Relaxed structures from a DFT study of the Ga vacancy at the As core of the 30° Shockley partial in GaAs (F-43m)

They can include metastable forms and reference structures, such as a clean host or a free molecule. Learned potentials proposed many of the starting structures, and made any amorphous part.

The defect in the dipole's cell (As288Ga287, charge -3), relaxed in r2SCAN:
575
Lattice="21.4436 -19.6645 0.9696 20.3312 19.6645 -0.8532 0 0 16.0337" pbc="T T T"
As 12.495 9.417 -0.372
Ga 28.724 10.244 -0.28
As 17.181 6.121 -0.191
As 24.144 6.123 -0.153
Ga 19.495 6.933 -0.156
Ga 26.45 6.943 -0.204
As 19.484 9.39 -0.167
As 26.427 9.394 -0.206
Ga 14.827 10.217 -0.239
Ga 21.799 10.207 -0.158
As 14.858 12.681 -0.21
Ga 24.202 3.669 -0.1
As 21.81 12.662 -0.121
Ga 17.19 13.489 -0.133
Ga 24.122 13.486 -0.144
As 24.156 15.936 -0.07
Ga 15.089 0.342 0.03
Ga 22.004 0.395 0.045
As 17.258 15.946 -0.046
Ga 19.592 16.778 -0.017
As 17.547 -3.681 0.219
Ga 26.856 -2.856 0.234
Ga 12.987 -2.767 0.304
As 31.643 -3.58 0.392
As 12.846 -0.338 0.418
Ga 10.736 -6.246 0.489
Ga 31.624 -6.064 0.49
As 10.778 -3.852 0.522
As 8.402 -6.992 0.608
Ga 6.127 -2.884 0.734
Ga 34.001 -2.804 0.859
As 6.187 -0.424 0.882
Ga 3.952 0.432 0.975
As 41.233 -0.423 1.101
Ga 38.944 0.412 1.161
As 4.238 2.88 1.204
As 34.164 -0.361 1.279
Ga 6.619 3.651 1.279
As 6.654 6.126 1.369
Ga 34.489 3.753 1.506
As 34.526 6.194 1.538
Ga 9 6.929 1.547
As 11.358 2.592 1.589
Ga 11.329 10.255 1.609
As 32.188 2.999 1.675
Ga 13.581 3.608 1.746
As 13.669 6.098 1.699
Ga 29.904 7.005 1.674
As 29.891 9.441 1.699
Ga 27.67 3.682 1.849
As 27.617 6.138 1.791
Ga 15.982 6.926 1.793
As 15.994 9.393 1.777
As 22.958 9.388 1.842
Ga 18.316 10.207 1.834
Ga 25.268 10.211 1.807
As 25.272 12.66 1.84
As 9.902 -0.459 1.858
As 18.406 2.845 1.9
As 25.373 2.856 1.908
Ga 20.712 3.66 1.914
As 20.666 6.116 1.856
Ga 22.977 6.934 1.851
As 18.341 12.667 1.873
Ga 20.662 13.487 1.894
As 23.209 -0.421 2.046
As 30.041 -0.403 1.953
Ga 25.507 0.403 2.007
As 20.719 15.943 1.979
Ga 23.042 16.775 1.962
As 16.232 -0.414 2.107
Ga 18.52 0.392 2.071
As 18.735 -16.788 2.209
Ga 21.051 -15.961 2.177
As 21.036 -3.686 2.191
Ga 16.37 -2.856 2.223
Ga 23.345 -2.872 2.19
As 21.113 -13.504 2.252
Ga 16.5 -12.663 2.314
Ga 23.439 -12.69 2.261
As 16.502 -10.216 2.338
As 23.455 -10.231 2.289
Ga 18.811 -9.401 2.292
Ga 25.783 -9.419 2.331
As 18.786 -6.951 2.277
As 25.769 -6.959 2.305
Ga 21.096 -6.137 2.258
As 14.084 -3.681 2.326
As 28.05 -3.675 2.282
Ga 30.371 -2.817 2.318
Ga 14.149 -6.115 2.36
Ga 28.094 -6.132 2.375
Ga 9.572 -2.837 2.421
Ga 32.169 0.659 2.375
As 30.449 -10.251 2.478
Ga 11.875 -9.419 2.473
As 11.861 -6.987 2.506
As 32.794 -6.929 2.53
Ga 7.246 -6.168 2.624
As 7.287 -3.735 2.68
Ga 7.681 0.308 2.735
Ga 35.136 -6.148 2.753
As 35.193 -3.688 2.842
Ga 37.551 -2.888 2.937
As 2.849 -0.425 2.978
Ga 0.569 0.417 3.037
As 37.793 -0.434 3.147
Ga 35.51 0.37 3.244
As 7.814 2.782 3.262
As 35.617 2.86 3.46
Ga 10.214 3.54 3.478
As 10.166 6.052 3.575
Ga 33.378 6.998 3.563
As 12.493 9.402 3.639
Ga 31.08 3.852 3.69
As 31.048 6.266 3.681
Ga 12.483 6.916 3.671
Ga 28.733 10.235 3.723
As 14.863 2.813 3.79
As 28.836 2.865 3.841
As 17.166 6.103 3.811
Ga 26.455 6.951 3.8
As 19.481 9.383 3.839
As 26.429 9.4 3.799
Ga 14.821 10.215 3.767
Ga 21.798 10.206 3.849
As 14.847 12.683 3.802
As 21.902 2.849 3.926
Ga 17.179 3.634 3.871
Ga 24.202 3.668 3.905
As 24.15 6.123 3.851
Ga 19.484 6.922 3.85
As 21.818 12.664 3.886
Ga 17.179 13.487 3.879
Ga 24.134 13.491 3.86
As 24.194 15.947 3.936
As 12.554 -0.448 4.025
Ga 22.038 0.397 4.039
Ga 28.908 0.384 3.977
As 17.238 15.945 3.974
Ga 19.57 16.774 3.996
As 19.749 -0.421 4.059
As 26.623 -0.419 4.054
Ga 14.88 0.342 4.059
As 22.194 -16.785 4.173
Ga 17.582 -15.962 4.231
Ga 24.532 -15.963 4.182
As 17.565 -3.689 4.218
As 24.528 -3.692 4.218
Ga 19.86 -2.871 4.186
As 17.642 -13.503 4.3
As 24.596 -13.503 4.267
Ga 19.956 -12.684 4.264
Ga 26.937 -12.698 4.326
As 19.968 -10.228 4.293
As 26.957 -10.229 4.349
Ga 22.286 -9.413 4.289
As 15.322 -6.959 4.343
As 22.266 -6.958 4.271
Ga 17.623 -6.134 4.284
Ga 24.586 -6.146 4.293
Ga 26.843 -2.864 4.25
As 13.048 -10.235 4.442
Ga 15.348 -9.4 4.354
As 29.299 -6.928 4.406
As 31.66 -3.578 4.397
Ga 12.944 -2.803 4.352
Ga 29.291 -9.406 4.455
Ga 10.669 -6.108 4.494
Ga 31.63 -6.064 4.496
As 10.641 -3.654 4.498
As 8.386 -6.99 4.61
Ga 6.189 -2.89 4.722
As 6.439 -0.432 4.803
Ga 34.042 -2.842 4.852
Ga 4.124 0.409 4.939
Ga 32.255 0.653 4.86
As 41.16 -0.425 5.129
Ga 38.874 0.415 5.203
As 4.264 2.87 5.202
Ga 6.631 3.655 5.238
As 34.38 -0.427 5.274
As 6.657 6.126 5.363
Ga 34.51 3.757 5.486
As 34.535 6.197 5.546
Ga 9.003 6.915 5.535
As 32.226 2.978 5.638
Ga 11.329 10.251 5.614
As 11.376 2.736 5.667
As 13.665 6.094 5.713
Ga 29.898 7.012 5.712
As 29.888 9.445 5.718
Ga 13.691 3.613 5.772
Ga 27.661 3.686 5.827
As 27.612 6.141 5.798
Ga 15.989 6.918 5.798
As 15.991 9.385 5.782
As 22.955 9.384 5.849
Ga 18.316 10.201 5.84
Ga 25.265 10.2 5.815
As 30.24 -0.347 5.946
As 18.409 2.845 5.894
As 25.366 2.856 5.915
Ga 20.717 3.658 5.916
As 20.667 6.115 5.86
Ga 22.978 6.93 5.854
As 25.26 12.648 5.853
As 18.342 12.661 5.877
Ga 20.664 13.485 5.897
As 16.26 -0.425 6.024
Ga 18.548 0.392 6.03
Ga 25.472 0.402 6.044
As 20.724 15.941 5.977
Ga 23.045 16.781 5.953
As 23.185 -0.424 6.07
As 18.72 -16.786 6.221
Ga 21.041 -15.959 6.187
As 21.035 -3.688 6.204
Ga 16.396 -2.867 6.215
Ga 23.343 -2.874 6.202
Ga 11.713 0.298 6.195
As 21.108 -13.502 6.261
Ga 16.506 -12.662 6.32
Ga 23.433 -12.683 6.268
As 23.455 -10.224 6.297
Ga 18.813 -9.403 6.304
Ga 25.784 -9.412 6.34
As 18.786 -6.953 6.289
As 25.777 -6.95 6.312
Ga 21.096 -6.139 6.27
As 14.118 -3.725 6.303
As 28.073 -3.656 6.286
Ga 30.399 -2.781 6.316
As 16.504 -10.215 6.35
Ga 11.876 -9.432 6.447
As 11.863 -6.999 6.441
Ga 14.163 -6.159 6.359
Ga 28.105 -6.119 6.381
As 30.453 -10.262 6.482
As 32.79 -6.932 6.541
Ga 7.234 -6.203 6.638
Ga 9.545 -3.002 6.62
As 7.237 -3.769 6.721
Ga 35.13 -6.148 6.772
As 35.177 -3.686 6.878
As 2.881 -0.417 6.914
Ga 7.379 0.406 6.94
Ga 37.53 -2.878 6.958
Ga 0.595 0.417 6.994
As 37.709 -0.417 7.203
As 9.558 -0.612 7.259
Ga 35.415 0.447 7.334
As 7.77 2.838 7.282
As 35.601 2.905 7.481
Ga 10.176 3.568 7.591
As 10.157 6.064 7.588
Ga 33.371 7.001 7.571
As 12.492 9.4 7.647
Ga 31.081 3.734 7.675
As 31.068 6.184 7.679
Ga 12.487 6.916 7.688
Ga 28.723 10.233 7.735
As 14.932 2.836 7.827
As 28.809 2.889 7.838
As 17.183 6.122 7.821
Ga 26.449 6.939 7.811
As 19.483 9.389 7.849
As 26.425 9.389 7.81
Ga 14.825 10.208 7.775
As 14.855 12.673 7.807
Ga 28.994 0.444 7.91
As 21.898 2.848 7.935
Ga 17.237 3.664 7.884
Ga 24.201 3.668 7.914
As 24.143 6.121 7.862
Ga 19.5 6.932 7.859
Ga 21.799 10.205 7.858
As 21.807 12.66 7.896
Ga 17.187 13.485 7.883
Ga 24.12 13.48 7.87
As 24.146 15.933 7.947
As 26.695 -0.406 8.029
As 17.255 15.943 7.971
Ga 19.589 16.776 7.999
As 19.71 -0.419 8.072
Ga 15.209 0.391 8.059
Ga 22.007 0.394 8.055
As 22.2 -16.785 8.173
Ga 17.582 -15.957 8.247
Ga 24.538 -15.964 8.178
As 17.559 -3.688 8.23
As 24.539 -3.684 8.223
Ga 19.858 -2.869 8.196
Ga 26.856 -2.854 8.25
As 12.966 -0.463 8.185
As 17.641 -13.501 8.311
As 24.596 -13.505 8.267
Ga 19.955 -12.684 8.275
Ga 26.938 -12.706 8.327
As 19.972 -10.228 8.302
Ga 22.289 -9.411 8.298
As 22.273 -6.956 8.278
Ga 17.617 -6.137 8.293
Ga 24.592 -6.14 8.3
Ga 13.002 -2.916 8.321
As 26.956 -10.235 8.355
Ga 15.34 -9.409 8.368
As 15.314 -6.964 8.364
As 29.294 -6.935 8.414
As 31.642 -3.581 8.409
As 13.028 -10.217 8.452
Ga 29.29 -9.414 8.459
Ga 10.739 -6.293 8.495
Ga 31.623 -6.066 8.507
As 10.763 -3.891 8.505
As 8.396 -7.003 8.619
Ga 6.117 -2.9 8.742
Ga 34 -2.805 8.876
As 6.157 -0.428 8.881
Ga 3.92 0.435 8.985
As 41.229 -0.424 9.118
Ga 38.941 0.411 9.178
As 4.232 2.881 9.22
As 34.163 -0.362 9.296
Ga 6.607 3.67 9.281
As 6.645 6.136 9.382
Ga 34.488 3.752 9.524
As 34.526 6.193 9.556
Ga 8.996 6.913 9.56
Ga 11.329 10.249 9.625
As 11.424 2.798 9.694
As 32.188 2.999 9.692
As 13.682 6.119 9.725
Ga 29.905 7.003 9.691
As 29.892 9.44 9.716
As 9.594 -0.624 9.789
Ga 13.74 3.652 9.8
As 27.618 6.138 9.807
Ga 16.006 6.933 9.813
As 15.997 9.396 9.795
Ga 25.269 10.206 9.824
As 18.422 2.851 9.917
As 25.373 2.857 9.923
Ga 20.729 3.664 9.93
Ga 27.67 3.682 9.865
As 20.671 6.12 9.873
Ga 22.982 6.935 9.867
As 22.959 9.389 9.859
Ga 18.32 10.208 9.851
As 18.341 12.667 9.89
As 25.268 12.656 9.857
Ga 20.662 13.487 9.912
As 30.04 -0.403 9.969
Ga 25.51 0.404 10.022
As 20.717 15.943 9.996
Ga 23.038 16.775 9.981
As 16.277 -0.418 10.128
As 23.213 -0.421 10.059
Ga 11.783 0.385 10.124
Ga 18.567 0.4 10.084
As 18.733 -16.789 10.226
Ga 21.05 -15.961 10.192
As 21.043 -3.687 10.208
Ga 16.406 -2.869 10.238
Ga 23.351 -2.872 10.207
As 21.111 -13.505 10.268
Ga 16.501 -12.668 10.332
Ga 23.436 -12.689 10.276
As 23.453 -10.23 10.305
Ga 18.814 -9.405 10.309
Ga 25.78 -9.417 10.346
As 18.791 -6.956 10.293
As 25.768 -6.957 10.32
Ga 21.101 -6.139 10.275
As 14.116 -3.703 10.347
As 28.049 -3.673 10.297
Ga 30.371 -2.816 10.334
As 16.505 -10.221 10.358
Ga 14.16 -6.15 10.382
Ga 28.092 -6.129 10.388
Ga 9.576 -3.006 10.445
Ga 32.169 0.658 10.393
As 30.451 -10.264 10.491
Ga 11.878 -9.429 10.491
As 11.864 -6.993 10.525
As 32.793 -6.934 10.546
Ga 7.243 -6.192 10.641
As 7.261 -3.753 10.697
Ga 35.135 -6.151 10.769
Ga 7.509 0.406 10.776
As 35.192 -3.691 10.858
Ga 37.55 -2.889 10.954
As 2.844 -0.425 10.998
Ga 0.562 0.417 11.055
As 37.792 -0.435 11.164
Ga 35.51 0.37 11.261
As 7.809 2.825 11.282
As 35.617 2.859 11.478
As 10.164 6.064 11.601
Ga 33.378 6.999 11.582
Ga 10.201 3.564 11.65
Ga 31.08 3.852 11.707
As 31.048 6.266 11.699
Ga 12.492 6.92 11.709
As 12.493 9.403 11.657
Ga 28.738 10.236 11.741
As 17.181 6.119 11.836
Ga 26.458 6.953 11.818
As 26.432 9.403 11.818
Ga 14.823 10.216 11.788
As 14.847 12.683 11.819
As 14.917 2.847 11.855
As 21.908 2.852 11.946
As 28.836 2.866 11.858
Ga 17.235 3.658 11.904
Ga 24.207 3.671 11.923
As 24.153 6.126 11.87
Ga 19.499 6.932 11.87
As 19.487 9.391 11.858
Ga 21.804 10.21 11.868
As 21.821 12.668 11.903
Ga 17.18 13.487 11.897
Ga 24.138 13.492 11.88
Ga 28.907 0.385 11.995
As 17.238 15.945 11.991
As 24.195 15.949 11.953
Ga 19.57 16.775 12.014
As 19.764 -0.42 12.081
As 26.622 -0.418 12.072
Ga 15.047 0.394 12.105
Ga 22.052 0.399 12.056
As 22.191 -16.784 12.19
Ga 17.582 -15.963 12.249
Ga 24.528 -15.96 12.202
As 17.578 -3.693 12.239
As 24.529 -3.692 12.236
Ga 19.873 -2.871 12.203
As 17.643 -13.505 12.319
As 24.591 -13.501 12.283
Ga 19.956 -12.685 12.282
Ga 26.929 -12.693 12.347
As 19.969 -10.228 12.311
Ga 22.286 -9.413 12.307
As 22.267 -6.958 12.289
Ga 17.63 -6.14 12.299
Ga 24.587 -6.146 12.311
Ga 12.949 -2.862 12.345
Ga 26.844 -2.863 12.267
As 12.728 -0.417 12.262
As 26.954 -10.225 12.363
Ga 15.351 -9.404 12.374
As 15.328 -6.961 12.371
As 29.297 -6.924 12.416
As 31.659 -3.577 12.413
As 13.049 -10.234 12.464
Ga 29.288 -9.399 12.463
Ga 10.681 -6.117 12.52
Ga 31.63 -6.062 12.511
As 10.642 -3.648 12.546
As 8.392 -6.985 12.631
Ga 6.191 -2.895 12.755
Ga 34.041 -2.841 12.869
As 6.435 -0.434 12.855
Ga 32.254 0.653 12.877
Ga 4.114 0.411 12.963
As 41.161 -0.425 13.149
Ga 38.874 0.415 13.22
As 4.26 2.872 13.219
As 34.379 -0.427 13.291
Ga 6.621 3.664 13.297
As 6.654 6.136 13.377
Ga 34.51 3.758 13.503
As 34.535 6.197 13.564
Ga 8.992 6.949 13.557
Ga 11.33 10.26 13.632
As 32.226 2.978 13.655
As 13.67 6.105 13.742
Ga 29.9 7.016 13.73
As 29.89 9.45 13.738
As 11.373 2.776 13.755
Ga 13.702 3.626 13.836
Ga 27.662 3.688 13.845
As 27.613 6.143 13.817
Ga 15.994 6.926 13.825
As 15.994 9.392 13.801
Ga 25.268 10.205 13.834
As 18.423 2.852 13.93
As 25.367 2.858 13.935
Ga 20.728 3.664 13.939
As 20.673 6.12 13.881
Ga 22.983 6.934 13.873
As 22.959 9.388 13.868
Ga 18.319 10.205 13.859
As 18.345 12.664 13.894
As 25.265 12.652 13.872
Ga 20.666 13.487 13.916
As 30.24 -0.347 13.963
As 20.727 15.944 13.993
Ga 23.049 16.783 13.976
As 16.293 -0.425 14.079
As 23.185 -0.423 14.092
Ga 18.572 0.399 14.057
Ga 25.473 0.403 14.063
As 18.72 -16.786 14.239
Ga 21.041 -15.958 14.206
As 21.036 -3.687 14.225
Ga 16.395 -2.871 14.226
Ga 23.343 -2.873 14.221
As 21.108 -13.502 14.279
Ga 16.506 -12.661 14.338
Ga 23.433 -12.682 14.289
As 23.456 -10.224 14.315
Ga 18.814 -9.401 14.322
As 18.787 -6.952 14.31
As 25.777 -6.95 14.33
Ga 21.096 -6.139 14.288
As 14.107 -3.691 14.337
As 28.073 -3.655 14.303
Ga 30.399 -2.781 14.333
As 16.504 -10.215 14.371
Ga 25.785 -9.412 14.359
Ga 14.16 -6.132 14.375
Ga 28.105 -6.119 14.397
Ga 11.695 0.37 14.419
As 30.448 -10.239 14.489
Ga 11.876 -9.421 14.467
As 11.865 -6.986 14.472
As 32.791 -6.925 14.556
Ga 7.239 -6.194 14.663
As 7.248 -3.763 14.746
Ga 9.549 -2.961 14.691
Ga 35.131 -6.144 14.79
As 35.178 -3.684 14.894
As 2.888 -0.416 14.941
Ga 37.531 -2.876 14.975
Ga 0.601 0.418 15.012
Ga 7.41 0.432 14.988
As 37.71 -0.416 15.22
As 9.557 -0.594 15.337
As 7.796 2.866 15.304
Ga 35.415 0.447 15.351
As 35.601 2.905 15.498
As 10.146 6.124 15.587
Ga 33.371 7.005 15.587
Ga 10.211 3.65 15.721
Ga 31.082 3.735 15.693
As 31.068 6.186 15.697
Ga 12.482 6.938 15.717
Ga 28.994 0.444 15.928
As 14.918 2.821 15.863
As 28.809 2.889 15.856
Ga 17.209 3.659 15.908
As 26.695 -0.407 16.049
As 21.899 2.849 15.959
As 19.706 -0.417 16.103
As 22.201 -16.785 16.19
Ga 24.539 -15.965 16.204
As 24.538 -3.685 16.242
Ga 19.847 -2.867 16.213
Ga 17.583 -15.957 16.265
As 17.642 -13.5 16.329
As 24.599 -13.505 16.285
Ga 19.956 -12.682 16.293
As 19.972 -10.226 16.32
Ga 22.29 -9.41 16.317
As 22.272 -6.955 16.297
Ga 17.611 -6.128 16.31
Ga 24.592 -6.14 16.318
Ga 26.942 -12.708 16.355
As 26.958 -10.236 16.373
Ga 15.336 -9.396 16.383
As 15.307 -6.951 16.38
As 29.295 -6.931 16.43
As 13.027 -10.213 16.47
Ga 29.289 -9.408 16.478
